Relaxed point defects in Ca6SiO8 (Fm-3m)

Each is one defect in a periodic cell, named by the atoms that it adds and removes. Nearby atoms may have rearranged, and its site needn't be the most stable one. Unless it was free, the lattice is the bulk crystal's, which may come from another functional.

Ca in place of one O atom (Ca37O47Si6, charge +2), loosely relaxed in r2SCAN:
90
Lattice="9.3233 -4.6616 4.6616 9.3233 4.6616 -4.6616 4.6616 9.3233 4.6616" pbc="T T T"
O 9.311 4.66 -2.804
Ca 4.646 2.322 -2.321
Ca 9.309 2.331 -2.33
O 11.621 2.313 -2.313
O 6.995 2.351 -2.349
Ca 11.623 4.663 -2.285
O 11.621 7.01 -2.317
Si 9.558 -0.001 0.002
O 11.321 0 0.001
O 16.725 0.002 -0.001
Si 18.501 0.004 -0.003
O 9.335 1.792 0
O 4.627 2.294 -0.004
Ca 6.974 2.324 -0.001
Ca 16.287 2.346 -0.007
Ca 11.667 2.352 -0.001
O 13.966 2.875 0.024
O 6.455 4.678 0.001
O 12.168 4.668 0.027
O 15.754 4.664 0.018
O 13.962 6.461 0.024
Ca 7.022 7.005 0.002
Ca 11.639 7.003 0.006
Ca 16.268 6.965 -0.007
O 9.32 7.529 -0.014
O 11.119 9.323 -0.015
O 13.972 12.128 0.002
Si 13.963 4.671 0.248
O 9.334 -0.002 1.794
O 4.657 4.676 1.792
O 13.969 4.67 2.002
Ca 4.639 -2.319 2.319
Ca 9.307 -2.328 2.33
O 11.622 -2.313 2.314
O 4.623 -0.002 2.286
Ca 6.969 -0.004 2.325
Ca 11.672 -0.004 2.349
Ca 16.294 -0.004 2.344
Ca 4.64 2.313 2.316
O 6.997 2.345 2.35
Ca 9.304 2.294 2.302
O 11.644 2.33 2.334
Ca 13.976 2.338 2.338
O 16.298 2.335 2.331
Ca 18.638 2.304 2.296
Ca 2.359 4.661 2.319
Ca 6.976 4.656 2.32
Ca 16.312 4.66 2.329
O 6.96 6.979 2.313
Ca 9.302 7.004 2.345
O 11.66 6.974 2.317
O 16.307 6.989 2.332
Ca 18.638 6.986 2.325
Ca 11.638 9.325 2.336
Ca 16.329 9.324 2.311
O 6.991 -2.35 2.351
Ca 11.606 4.67 2.36
Ca 13.968 7.022 2.369
O 9.291 9.325 2.353
O 18.648 4.658 2.676
O 13.979 0.02 2.871
O 9.3 4.638 2.861
O 13.997 9.324 2.871
Si 18.651 4.656 4.433
O 16.845 4.661 4.642
O 18.641 6.454 4.644
O 9.308 -2.802 4.657
Ca 11.625 -2.286 4.659
O 12.185 0.022 4.663
Si 13.989 0.237 4.667
O 13.986 1.991 4.666
Ca 11.647 2.334 4.664
O 9.307 2.664 4.654
Si 9.301 4.42 4.653
O 7.505 4.636 4.655
O 11.094 4.645 4.66
Ca 6.96 6.946 4.66
O 9.285 7.024 4.661
Ca 11.633 6.997 4.666
Ca 16.335 6.975 4.666
Ca 20.955 6.98 4.668
O 13.997 7.53 4.665
Ca 9.337 9.321 4.656
O 11.602 9.321 4.661
O 9.304 4.639 6.449
Ca 16.285 4.663 6.947
O 11.638 2.333 6.99
Ca 13.977 2.366 7.021
Ca 11.624 4.67 6.979
O 13.969 4.667 7.465

Ca in place of one O atom (Ca37O47Si6, charge +4), relaxed in r2SCAN:
90
Lattice="9.3233 -4.6616 4.6616 9.3233 4.6616 -4.6616 4.6616 9.3233 4.6616" pbc="T T T"
O 9.355 4.661 -2.901
O 7.002 2.357 -2.356
Ca 4.651 2.315 -2.315
Ca 9.313 2.325 -2.325
O 11.619 2.335 -2.335
O 11.625 6.99 -2.339
Ca 11.666 4.662 -2.143
Si 9.527 -0.002 0.002
O 11.299 -0.001 0.002
O 16.621 0.003 -0.002
Si 18.324 0.003 -0.002
O 9.33 1.801 -0.001
O 4.585 2.239 -0.004
Ca 6.976 2.323 -0.001
Ca 11.665 2.329 0.014
Ca 16.26 2.368 -0.008
O 13.955 2.892 0.023
O 6.462 4.683 0.003
O 15.744 4.659 0.016
O 13.952 6.443 0.02
Ca 7.034 6.995 -0.013
Ca 11.647 7.017 0.021
Ca 16.262 6.951 -0.007
O 9.324 7.535 -0.024
O 11.125 9.321 -0.02
O 14.017 12.226 0.002
O 12.145 4.665 0.064
Si 13.959 4.673 0.275
O 9.331 -0.005 1.802
O 4.662 4.685 1.788
O 13.968 4.669 2.01
O 4.576 -0.003 2.226
Ca 4.64 -2.313 2.314
Ca 9.312 -2.325 2.325
O 11.626 -2.334 2.335
Ca 6.972 -0.002 2.328
Ca 11.673 0.012 2.329
Ca 4.65 2.306 2.312
O 6.993 2.34 2.343
Ca 9.305 2.288 2.305
O 11.647 2.33 2.337
Ca 13.974 2.345 2.343
O 16.314 2.321 2.319
Ca 18.648 2.306 2.288
Ca 6.985 4.641 2.306
Ca 2.371 4.675 2.329
Ca 16.309 4.661 2.319
O 6.962 7.002 2.334
O 11.654 6.98 2.322
O 16.309 6.986 2.332
Ca 18.635 6.981 2.318
Ca 11.64 9.325 2.338
Ca 16.327 9.309 2.333
O 6.997 -2.356 2.357
Ca 16.271 -0.006 2.362
Ca 11.599 4.669 2.372
Ca 9.312 7.008 2.352
Ca 13.967 7.019 2.375
O 9.249 9.325 2.417
O 18.661 4.651 2.653
O 13.979 0.023 2.895
O 9.29 4.642 2.88
O 13.992 9.325 2.861
Si 18.66 4.649 4.393
O 16.847 4.656 4.601
O 18.641 6.429 4.64
Ca 16.335 6.995 4.65
O 9.357 -2.9 4.657
Ca 11.67 -2.14 4.659
O 12.185 0.062 4.668
Si 13.998 0.272 4.675
O 13.999 2.011 4.674
Ca 11.647 2.343 4.663
O 9.306 2.653 4.655
Si 9.297 4.388 4.651
O 7.483 4.599 4.658
O 11.082 4.647 4.665
Ca 7.004 6.804 4.662
Ca 11.636 6.994 4.665
Ca 20.932 6.962 4.669
O 9.24 7.093 4.663
O 13.994 7.522 4.667
Ca 9.461 9.323 4.656
O 11.663 9.321 4.663
O 9.293 4.641 6.432
Ca 16.331 4.665 6.802
O 11.653 2.344 7.003
Ca 13.985 2.375 7.019
Ca 11.598 4.67 6.956
O 14.019 4.667 7.563

Ca in place of one O atom (Ca37O47Si6, charge -2), loosely relaxed in r2SCAN:
90
Lattice="9.3233 -4.6616 4.6616 9.3233 4.6616 -4.6616 4.6616 9.3233 4.6616" pbc="T T T"
Ca 10.503 5.82 -3.466
O 8.986 4.417 -3.194
O 11.681 2.313 -2.312
Ca 9.334 2.37 -2.3
Ca 6.962 4.678 -2.283
Ca 12.085 4.51 -2.123
O 13.858 12.021 -0.164
Ca 2.721 2.534 -0.147
O 7.44 0.01 0.007
O 9.349 1.805 -0.013
Ca 11.634 2.346 0.019
Ca 7.086 2.373 0.001
Ca 16.322 2.391 0.016
O 14.035 2.761 0.032
O 4.841 2.862 -0.013
Si 4.748 4.732 -0.004
O 6.527 4.757 0.005
O 14.038 6.577 0.034
Ca 11.591 6.925 0.032
O 11.189 9.291 0.043
Ca 11.575 11.5 -0.027
O 2.614 0.035 0.062
O 12.336 4.651 0.086
Si 14.093 4.687 0.096
O 15.866 4.679 0.105
Si 9.278 9.404 0.129
O 9.251 7.616 0.17
O 9.358 -0.003 1.799
O 4.698 4.651 1.883
O 18.625 9.326 1.856
O 9.32 9.421 1.949
O 14.034 4.686 1.965
Ca 9.325 -2.306 2.336
O 11.657 -2.294 2.324
Ca 14.044 -2.272 2.309
Ca 11.634 0.035 2.324
O 7.057 2.346 2.34
Ca 9.345 2.361 2.322
O 11.651 2.351 2.326
Ca 13.98 2.357 2.34
Ca 7.043 4.691 2.325
Ca 11.637 4.682 2.325
Ca 4.63 6.888 2.27
Ca 13.982 7.018 2.323
O 16.32 7.023 2.342
Ca 18.63 7.001 2.333
Ca 16.303 9.332 2.323
O 11.671 11.646 2.336
Ca 7.101 0.006 2.375
Ca 4.772 2.378 2.384
O 16.284 2.36 2.363
Ca 16.301 4.722 2.393
O 6.985 7.014 2.375
Ca 9.316 7.039 2.395
O 11.644 7 2.35
Ca 11.665 9.329 2.354
Ca 6.988 9.352 2.429
Ca 18.714 11.589 2.369
Ca 18.455 2.603 2.678
O 14.015 0.039 2.751
O 9.317 4.704 2.833
O 13.988 9.328 2.787
O 4.864 -0.002 2.875
O 18.587 4.771 3.003
O 9.038 -3.195 4.396
Si 22.719 9.075 4.404
O 21.029 9.144 4.465
O 12.307 0.071 4.633
O 14.014 1.938 4.647
Ca 11.617 2.304 4.638
Si 9.302 4.688 4.647
O 11.201 4.676 4.619
O 13.988 7.463 4.647
O 15.896 9.331 4.646
Ca 7.047 2.334 4.679
Ca 16.275 2.397 4.74
O 9.322 2.869 4.659
O 7.427 4.695 4.66
O 9.329 6.531 4.7
O 18.621 6.592 4.735
Ca 11.666 7.022 4.666
Ca 16.305 7.024 4.676
Ca 7.005 7.052 4.684
Si 13.994 9.326 4.653
O 16.698 4.731 4.77
Ca 11.581 4.632 6.835
Ca 11.554 -0.028 6.901
O 11.602 2.275 6.937
O 11.665 6.994 6.977
O 13.85 4.475 7.344

Ca in place of one O atom (Ca37O47Si6, charge -4), loosely relaxed in r2SCAN:
90
Lattice="9.3233 -4.6616 4.6616 9.3233 4.6616 -4.6616 4.6616 9.3233 4.6616" pbc="T T T"
Ca 10.606 5.908 -3.38
O 9.086 4.452 -3.082
O 7.008 2.328 -2.313
Ca 9.335 2.355 -2.336
Ca 12.023 4.498 -2.023
O 14.16 4.629 -1.663
O 4.816 2.97 -0.051
O 13.839 11.918 -0.133
O 7.52 0.007 -0.001
O 9.357 1.82 -0.014
Ca 11.655 2.32 0.034
Ca 16.346 2.338 0.02
Ca 7.047 2.354 -0.005
O 6.559 4.768 -0.017
O 14.034 2.71 0.062
Si 14.093 4.667 0.119
O 15.881 4.659 0.127
O 14.039 6.567 0.058
Ca 6.984 7.049 0.064
Ca 11.617 6.959 0.051
O 11.203 9.34 0.056
Si 9.307 9.418 0.112
O 12.322 4.631 0.153
O 9.268 7.629 0.161
O 9.363 -0.006 1.805
O 4.714 4.675 1.874
O 18.622 9.313 1.879
O 9.317 9.434 1.899
O 14.049 4.683 1.985
O 11.668 -2.284 2.307
Ca 14.037 -2.276 2.33
Ca 7.049 -0.006 2.349
Ca 11.652 0.047 2.303
Ca 16.323 0.024 2.32
Ca 4.721 2.297 2.291
O 7.041 2.323 2.325
Ca 9.338 2.338 2.327
O 11.649 2.35 2.335
Ca 13.998 2.364 2.349
Ca 7.029 4.669 2.317
Ca 11.627 4.678 2.346
Ca 13.983 7.012 2.339
O 16.32 7.017 2.336
Ca 18.634 6.987 2.312
Ca 16.315 9.32 2.321
O 16.298 2.367 2.368
Ca 16.321 4.713 2.388
O 7.007 6.986 2.35
Ca 9.312 7.043 2.396
O 11.641 7.002 2.371
Ca 6.991 9.345 2.37
Ca 11.647 9.339 2.365
O 16.348 11.621 2.357
O 14.026 0.07 2.707
Ca 18.487 2.602 2.657
O 9.318 4.676 2.833
O 13.999 9.322 2.775
O 18.607 4.783 3.001
O 9.123 -3.069 4.438
O 6.235 9.09 4.448
Ca 11.963 -2.026 4.503
O 21.238 9.194 4.508
O 12.311 0.13 4.614
Si 14.086 0.095 4.644
O 14.043 1.952 4.648
O 11.212 4.669 4.645
Ca 20.916 6.933 4.642
O 13.995 7.45 4.646
Si 14 9.323 4.649
O 15.894 9.327 4.643
Ca 7.021 2.317 4.667
Ca 11.626 2.326 4.653
O 9.323 2.858 4.66
O 7.414 4.651 4.659
Si 9.308 4.66 4.657
O 16.694 4.736 4.734
O 9.313 6.452 4.69
O 18.621 6.622 4.722
Ca 6.99 6.993 4.671
Ca 11.638 7.03 4.677
Ca 16.315 7.024 4.667
O 11.603 2.301 6.944
Ca 13.964 2.263 6.943
Ca 11.595 4.642 6.917
Ca 11.612 0.012 6.96
Ca 9.38 6.961 7.005
O 11.661 7.004 6.978
Ca 13.99 6.989 6.988
O 13.843 4.524 7.254
Si 13.745 4.435 9.086

Ca in place of one O atom (Ca37O47Si6, charge +3, atomic moments summing to 0.3 μB), relaxed in r2SCAN:
90
Lattice="9.3233 -4.6616 4.6616 9.3233 4.6616 -4.6616 4.6616 9.3233 4.6616" pbc="T T T"
O 9.317 4.661 -2.877
O 7.004 2.355 -2.354
Ca 4.656 2.316 -2.315
Ca 9.313 2.328 -2.327
O 11.622 2.323 -2.322
O 11.622 7.001 -2.327
Ca 11.66 4.662 -2.243
O 6.954 -0.001 0
Si 9.557 -0.001 0.001
O 11.317 -0.001 0.001
O 16.629 0.002 -0.001
Si 18.355 0.002 -0.001
O 9.339 1.797 -0.001
O 4.622 2.283 -0.002
Ca 6.971 2.315 0
Ca 11.671 2.345 0.005
Ca 16.268 2.364 -0.007
O 13.963 2.883 0.023
O 6.46 4.681 0.006
O 12.158 4.668 0.034
O 15.754 4.663 0.017
O 13.961 6.459 0.021
Ca 7.02 7.006 -0.001
Ca 11.645 7.006 0.011
Ca 16.268 6.96 -0.009
O 9.32 7.524 -0.021
O 11.123 9.318 -0.018
O 13.979 12.2 0.001
Si 13.962 4.675 0.248
O 9.34 -0.003 1.796
O 4.658 4.683 1.799
O 13.966 4.67 1.995
Ca 4.648 -2.314 2.315
Ca 9.312 -2.326 2.326
O 11.626 -2.322 2.322
O 4.617 -0.002 2.273
Ca 6.968 -0.002 2.316
Ca 11.677 0.003 2.344
Ca 4.653 2.311 2.314
O 7 2.345 2.348
Ca 9.308 2.293 2.303
O 11.648 2.33 2.336
Ca 13.975 2.342 2.341
O 16.307 2.329 2.327
Ca 18.642 2.306 2.295
Ca 2.358 4.663 2.318
Ca 6.983 4.651 2.318
Ca 16.306 4.661 2.328
O 6.96 6.988 2.323
Ca 9.315 7.008 2.349
O 11.663 6.975 2.317
O 16.31 6.988 2.332
Ca 18.636 6.983 2.32
Ca 11.634 9.323 2.347
Ca 16.333 9.319 2.317
O 7.001 -2.354 2.355
Ca 16.274 -0.006 2.361
Ca 11.606 4.67 2.364
Ca 13.97 7.021 2.37
O 9.284 9.325 2.372
O 18.648 4.652 2.671
O 13.979 0.022 2.884
O 9.299 4.641 2.864
O 14.001 9.325 2.865
Si 18.654 4.649 4.423
Si 9.3 4.417 4.649
O 16.846 4.656 4.632
O 18.641 6.441 4.641
O 9.316 -2.876 4.658
Ca 11.659 -2.242 4.659
O 12.184 0.031 4.667
Si 13.992 0.243 4.675
O 13.986 1.993 4.672
Ca 11.643 2.335 4.662
O 9.304 2.668 4.654
O 7.495 4.629 4.656
O 11.092 4.646 4.66
Ca 6.998 6.904 4.661
O 9.279 7.044 4.662
Ca 11.631 7.007 4.664
Ca 16.338 6.98 4.659
Ca 20.935 6.963 4.668
O 14.002 7.528 4.666
Ca 9.379 9.324 4.658
O 9.302 4.64 6.442
Ca 16.32 4.664 6.904
O 11.645 2.336 6.995
Ca 13.98 2.368 7.019
Ca 11.606 4.669 6.96
O 13.978 4.666 7.539

Ca in place of one O atom (Ca37O47Si6, charge +5, atomic moments summing to 0.9 μB), loosely relaxed in r2SCAN:
90
Lattice="9.3233 -4.6616 4.6616 9.3233 4.6616 -4.6616 4.6616 9.3233 4.6616" pbc="T T T"
O 9.355 4.659 -2.9
O 6.995 2.355 -2.355
Ca 9.309 2.324 -2.323
O 11.622 2.337 -2.336
Ca 13.963 2.316 -2.317
O 11.63 6.983 -2.343
Ca 11.634 4.657 -2.139
Ca 4.761 0.002 -0.002
O 6.941 -0.002 0.002
Si 9.552 0 0
O 11.312 -0.001 0.001
O 16.623 0.003 -0.002
Si 18.325 0.001 -0.001
O 9.332 1.794 -0.002
O 4.578 2.206 -0.018
Ca 6.992 2.317 -0.005
Ca 11.664 2.331 0.019
Ca 16.269 2.367 -0.004
O 13.956 2.892 0.022
O 6.458 4.68 0.001
O 15.737 4.655 0.009
O 13.952 6.431 -0.002
Ca 16.269 6.946 -0.008
Ca 7.032 6.998 -0.015
Ca 11.65 7.021 0.022
O 9.326 7.547 -0.005
O 11.12 9.323 -0.018
O 14.019 12.225 0.003
O 12.153 4.663 0.058
Si 13.96 4.665 0.289
O 9.334 -0.005 1.793
O 4.665 4.668 1.777
O 13.97 4.673 2.015
O 4.574 -0.02 2.203
Ca 9.31 -2.324 2.325
O 11.628 -2.334 2.335
Ca 13.973 -2.318 2.319
Ca 6.991 -0.007 2.322
Ca 11.674 0.018 2.329
Ca 4.652 2.322 2.323
O 6.989 2.338 2.339
Ca 9.31 2.289 2.302
O 11.648 2.334 2.339
Ca 13.977 2.346 2.342
O 16.316 2.323 2.322
Ca 18.644 2.303 2.289
Ca 6.988 4.639 2.303
Ca 2.371 4.676 2.326
Ca 16.311 4.661 2.319
O 6.968 7.005 2.341
Ca 9.313 7 2.342
O 11.651 6.985 2.324
O 16.309 6.984 2.328
Ca 18.638 6.982 2.317
Ca 11.655 9.328 2.345
Ca 16.326 9.304 2.331
O 6.994 -2.356 2.356
Ca 16.278 -0.004 2.361
Ca 11.606 4.67 2.377
Ca 13.971 7.021 2.373
O 9.241 9.341 2.455
O 18.664 4.647 2.644
O 13.982 0.023 2.897
O 9.29 4.663 2.892
O 13.995 9.325 2.868
Si 18.663 4.655 4.373
O 16.859 4.658 4.606
O 18.644 6.426 4.64
Ca 16.336 6.995 4.644
O 9.362 -2.904 4.659
Ca 11.638 -2.134 4.654
O 12.197 0.056 4.666
Si 14.002 0.289 4.668
O 14.003 2.018 4.677
Ca 11.649 2.344 4.663
O 9.308 2.647 4.651
Si 9.299 4.373 4.658
O 7.491 4.603 4.66
O 11.075 4.653 4.668
Ca 6.974 6.8 4.667
Ca 11.652 7.001 4.668
Ca 20.941 6.963 4.666
O 9.236 7.121 4.682
O 13.995 7.531 4.666
O 9.294 4.64 6.432
Ca 16.299 4.67 6.797
O 11.654 2.339 7.001
Ca 13.982 2.374 7.02
Ca 11.608 4.666 6.957
O 14.023 4.665 7.565

Si in place of one O atom (Ca36O47Si7, charge +2), loosely relaxed in r2SCAN:
90
Lattice="9.3233 -4.6616 4.6616 9.3233 4.6616 -4.6616 4.6616 9.3233 4.6616" pbc="T T T"
O 9.337 4.658 -2.889
O 6.994 2.325 -2.325
Ca 9.309 2.309 -2.306
O 11.658 2.334 -2.334
Ca 6.939 4.638 -2.274
Ca 11.639 4.668 -2.301
Ca 9.314 6.984 -2.331
O 11.639 6.982 -2.327
Ca 11.655 9.327 -2.319
Ca 4.653 2.218 -2.218
O 7.606 -0.024 0.027
Si 9.37 -0.009 0.008
O 11.211 -0.001 0.002
O 16.616 -0.002 0.003
Si 18.335 -0.003 0.002
O 9.35 1.885 0.004
Ca 6.914 2.247 0.006
Ca 11.649 2.318 0.004
Ca 16.286 2.362 0.002
O 13.972 2.893 -0.017
O 6.539 4.674 0.019
O 12.201 4.659 0.002
O 15.736 4.658 -0.008
O 13.971 6.424 0.003
Ca 6.995 6.982 -0.003
Ca 11.649 7.022 0.008
Ca 16.269 6.954 0
O 9.32 7.392 -0.043
O 11.2 9.305 -0.012
Ca 11.602 11.599 0.023
O 13.998 12.211 0.005
Si 4.421 -0.1 0.1
O 4.635 2.924 0.053
Si 13.967 4.663 0.322
O 9.297 9.271 1.734
O 4.634 0.04 1.842
O 9.364 -0.011 1.908
O 4.657 4.704 1.924
O 13.969 4.654 2.03
Ca 4.65 -2.312 2.313
O 6.977 -2.34 2.34
Ca 9.334 -2.324 2.327
Ca 7.003 0 2.285
Ca 11.683 -0.017 2.332
Ca 9.318 2.276 2.287
O 11.655 2.344 2.333
O 16.3 2.326 2.31
Ca 4.647 2.375 2.318
Ca 6.988 4.654 2.302
Ca 4.654 6.994 2.34
O 6.977 6.988 2.341
Ca 9.307 7.008 2.287
O 11.649 6.967 2.34
O 16.316 6.989 2.318
Ca 16.312 9.318 2.345
O 11.645 -2.352 2.351
O 6.987 2.322 2.354
Ca 13.978 2.287 2.373
Ca 11.605 4.661 2.372
Ca 16.334 4.657 2.378
Ca 13.98 7.039 2.386
Ca 18.64 6.95 2.372
Ca 11.574 9.316 2.416
O 13.98 0.006 2.802
O 18.64 4.647 2.79
O 14.012 9.321 2.779
O 9.309 4.663 2.903
O 16.743 4.646 4.634
Si 18.647 4.645 4.635
O 9.293 7.48 4.625
O 9.323 -2.886 4.661
Ca 11.67 -2.277 4.668
O 12.083 0.027 4.679
Si 13.986 0.025 4.682
O 13.979 1.873 4.677
Ca 11.67 2.283 4.666
O 9.308 2.63 4.67
Si 9.306 4.338 4.66
O 7.538 4.659 4.665
O 11.078 4.67 4.666
O 18.642 6.521 4.654
Ca 6.978 6.962 4.653
Ca 11.662 7.042 4.662
Ca 16.345 6.992 4.678
O 14.026 7.418 4.674
O 9.311 4.683 6.427
Ca 16.333 4.653 6.939
O 11.64 2.352 6.998
Ca 11.625 4.66 6.962
O 13.986 4.663 7.547

Si in place of one O atom (Ca36O47Si7, charge +4), loosely relaxed in r2SCAN:
90
Lattice="9.3233 -4.6616 4.6616 9.3233 4.6616 -4.6616 4.6616 9.3233 4.6616" pbc="T T T"
O 9.339 4.668 -2.882
O 7.007 2.346 -2.332
O 11.644 2.333 -2.318
Ca 13.98 2.332 -2.33
Ca 6.967 4.656 -2.293
Ca 11.642 4.67 -2.279
O 11.651 6.985 -2.332
Ca 11.657 9.317 -2.326
Si 9.645 0.002 -0.001
O 11.358 0.005 0.005
O 16.62 0.01 0
Si 18.336 0.01 0.005
O 4.634 1.827 0.021
O 9.309 1.766 -0.003
Ca 2.37 2.297 0.001
Ca 6.935 2.288 -0.004
Ca 11.682 2.36 0.005
Ca 16.296 2.372 0.004
O 13.978 2.897 0.004
O 6.437 4.643 0.013
O 12.201 4.665 0.01
O 15.746 4.666 -0.014
O 13.974 6.432 0.004
Ca 7.047 7.019 0.006
Ca 11.645 7.009 0.007
Ca 16.273 6.956 0.001
O 9.336 7.434 -0.015
Si 9.348 9.312 -0.017
O 11.222 9.318 -0.02
Ca 11.62 11.62 0.004
O 14.014 12.227 0.009
Si 4.607 0.001 0.234
Si 13.976 4.673 0.316
O 9.315 0.002 1.774
O 4.668 4.658 1.785
O 9.34 9.316 1.785
O 4.628 -0.001 1.962
O 13.981 4.668 2.029
O 6.998 -2.335 2.344
O 11.645 -2.326 2.331
Ca 6.968 -0.002 2.304
Ca 4.651 2.338 2.331
O 6.996 2.329 2.341
Ca 9.31 2.295 2.289
O 11.652 2.325 2.337
Ca 13.991 2.33 2.339
O 16.308 2.326 2.325
Ca 18.655 2.339 2.326
Ca 6.998 4.664 2.324
O 6.982 6.989 2.337
Ca 9.321 7.044 2.341
O 11.663 6.979 2.339
O 16.308 7 2.328
Ca 7.05 9.324 2.297
Ca 11.623 9.324 2.321
Ca 16.344 9.326 2.293
Ca 9.328 11.597 2.341
Ca 13.981 11.649 2.327
Ca 11.692 -0.017 2.369
Ca 11.607 4.673 2.367
Ca 16.355 4.662 2.368
Ca 4.67 7.03 2.376
Ca 13.975 7.03 2.379
Ca 18.647 6.953 2.365
O 18.659 4.655 2.789
O 13.989 -0.011 2.908
O 9.31 4.665 2.889
O 13.992 9.331 2.889
O 11.014 9.323 4.607
O 9.343 -2.884 4.661
O 12.223 -0.022 4.673
Si 13.997 0.303 4.682
O 13.989 2.018 4.675
Ca 11.648 2.32 4.671
O 9.309 2.632 4.655
Si 9.306 4.347 4.652
O 7.537 4.674 4.653
O 11.078 4.667 4.658
O 16.782 4.656 4.651
O 18.654 6.532 4.65
Ca 7.038 7.028 4.659
Ca 11.598 7.037 4.663
Ca 16.362 6.96 4.665
O 9.296 7.494 4.687
O 13.963 7.572 4.668
O 9.313 4.668 6.419
O 11.659 2.343 6.985
Ca 11.622 4.667 6.96
Ca 13.99 6.987 6.986
O 14.005 4.669 7.553

Si in place of one O atom (Ca36O47Si7, charge +6), loosely relaxed in r2SCAN:
90
Lattice="9.3233 -4.6616 4.6616 9.3233 4.6616 -4.6616 4.6616 9.3233 4.6616" pbc="T T T"
O 9.379 4.659 -2.909
Ca 4.653 2.291 -2.291
O 6.995 2.338 -2.337
Ca 9.319 2.328 -2.327
O 11.634 2.34 -2.341
Ca 6.958 4.65 -2.303
O 11.638 6.984 -2.34
Ca 11.682 4.661 -2.219
Si 4.901 0.001 -0.001
O 6.578 -0.001 0.001
Si 9.622 -0.001 0.001
O 11.341 -0.002 0.001
O 16.629 0.003 -0.002
Si 18.329 0.001 -0.002
O 4.565 1.734 0
O 9.311 1.773 -0.003
Ca 6.973 2.32 -0.001
Ca 11.674 2.349 0.003
Ca 16.277 2.366 -0.011
O 13.964 2.919 -0.023
O 6.454 4.658 0.004
O 12.175 4.669 0.018
O 15.737 4.665 -0.007
O 13.958 6.423 -0.022
Ca 7.038 7.003 -0.004
Ca 11.649 7.01 0.015
Ca 16.262 6.959 -0.009
O 9.331 7.563 0.022
O 11.118 9.32 0.002
Ca 11.622 11.627 0.011
O 14.026 12.218 0.003
Si 13.966 4.676 0.314
O 4.574 0.002 1.737
O 9.312 -0.003 1.771
O 4.67 4.641 1.762
O 13.969 4.668 2.02
Ca 4.647 -2.288 2.29
Ca 9.321 -2.326 2.328
O 11.639 -2.339 2.34
Ca 6.973 -0.002 2.325
Ca 11.679 0.002 2.349
Ca 4.654 2.287 2.291
O 6.991 2.328 2.329
Ca 9.314 2.289 2.296
O 11.655 2.328 2.332
Ca 13.985 2.33 2.328
O 16.32 2.32 2.322
Ca 18.654 2.298 2.286
Ca 6.987 4.647 2.315
Ca 2.378 4.666 2.322
Ca 16.313 4.659 2.325
O 6.975 7.002 2.338
O 11.65 6.994 2.334
O 16.315 6.99 2.334
Ca 18.644 6.997 2.333
Ca 11.637 9.325 2.34
Ca 16.336 9.318 2.314
Ca 11.6 4.67 2.365
Ca 9.313 7.035 2.377
Ca 13.974 7.028 2.373
O 18.662 4.654 2.641
O 13.987 -0.024 2.924
O 9.296 4.685 2.904
O 9.235 9.326 2.924
O 13.973 9.326 2.889
Si 18.671 4.647 4.347
Si 9.304 4.345 4.649
O 16.877 4.653 4.646
O 9.367 -2.897 4.658
Ca 11.671 -2.215 4.661
O 12.217 0.014 4.67
Si 14.007 0.319 4.677
O 14.001 2.025 4.67
Ca 11.651 2.337 4.663
O 9.307 2.639 4.655
O 7.513 4.643 4.655
O 11.076 4.67 4.659
O 18.648 6.399 4.687
Ca 7.011 6.879 4.66
Ca 11.637 7 4.663
Ca 16.338 6.973 4.66
O 9.223 7.595 4.663
O 13.973 7.55 4.665
O 9.303 4.687 6.404
Ca 16.34 4.662 6.878
O 11.655 2.34 7.002
Ca 13.989 2.373 7.025
Ca 11.615 4.672 6.957
O 11.656 6.984 6.999
O 14.043 4.665 7.572

Si in place of one O atom (Ca36O47Si7, charge -2), loosely relaxed in r2SCAN:
90
Lattice="9.3233 -4.6616 4.6616 9.3233 4.6616 -4.6616 4.6616 9.3233 4.6616" pbc="T T T"
O 9.324 4.66 -2.899
O 6.965 2.337 -2.337
Ca 11.714 4.663 -2.288
O 11.606 7.013 -2.317
O 13.975 4.653 -1.613
O 9.312 7.425 -0.073
O 11.238 9.328 -0.063
O 7.598 -0.002 0.001
O 9.327 1.896 -0.002
Ca 6.872 2.249 0
Ca 11.649 2.331 0.008
Ca 2.402 2.365 -0.007
Ca 16.224 2.377 -0.012
O 4.663 3.045 -0.004
O 6.578 4.723 -0.006
Ca 7.018 7.004 -0.004
Ca 11.631 7.015 0.02
Ca 16.24 6.957 -0.018
O 13.986 12.218 0
O 13.953 2.763 0.076
O 12.052 4.663 0.074
Si 13.931 4.675 0.097
O 15.912 4.654 0.051
O 13.948 6.548 0.071
O 9.325 9.326 1.614
O 9.334 -0.01 1.899
O 4.65 4.732 1.895
O 13.958 4.673 1.907
O 18.614 9.246 1.897
Ca 4.605 2.218 2.226
Ca 6.865 -0.007 2.255
Ca 11.662 0.006 2.324
O 6.946 2.31 2.317
Ca 9.28 2.288 2.308
O 11.626 2.334 2.335
O 16.302 2.321 2.313
Ca 18.636 2.323 2.3
Ca 6.969 4.64 2.307
Ca 2.357 4.663 2.319
Ca 16.291 4.664 2.321
O 6.948 6.976 2.308
O 16.289 6.985 2.327
Ca 18.618 6.962 2.294
Ca 7.063 9.327 2.292
Ca 16.311 9.312 2.329
Ca 13.962 11.632 2.349
O 16.266 11.633 2.349
Ca 16.236 -0.005 2.375
Ca 13.955 2.365 2.359
Ca 11.578 4.679 2.364
O 11.609 7.006 2.351
Ca 13.943 7.013 2.371
Ca 9.27 7.096 2.441
Ca 11.534 9.323 2.411
Ca 9.27 11.547 2.436
O 18.64 4.65 2.746
O 13.969 0.077 2.763
O 9.287 4.589 2.773
O 13.988 9.323 2.763
O 9.296 2.753 4.648
Si 9.271 4.563 4.646
O 16.733 4.666 4.59
Si 18.639 4.652 4.565
O 18.631 6.558 4.583
O 9.324 -2.891 4.653
O 12.071 0.067 4.657
Si 13.976 0.095 4.67
O 13.978 1.913 4.671
Ca 11.628 2.337 4.656
O 7.392 4.585 4.658
O 11.25 4.608 4.667
O 9.314 6.273 4.668
Ca 7.053 6.948 4.658
Ca 20.898 6.946 4.666
Ca 16.323 6.998 4.654
Ca 11.527 7.067 4.667
O 13.995 7.422 4.67
Si 8.826 9.318 4.663
Si 14.004 9.319 4.664
O 15.839 9.323 4.66
O 21.276 9.323 4.66
Si 22.987 9.326 4.655
Ca 11.561 4.673 6.945
Ca 9.262 7.096 6.887
O 11.643 2.347 6.999
Ca 13.978 2.358 6.998
O 11.622 6.984 6.999
Ca 13.961 7.009 6.973
O 16.274 7.014 6.968
O 13.986 4.667 7.55
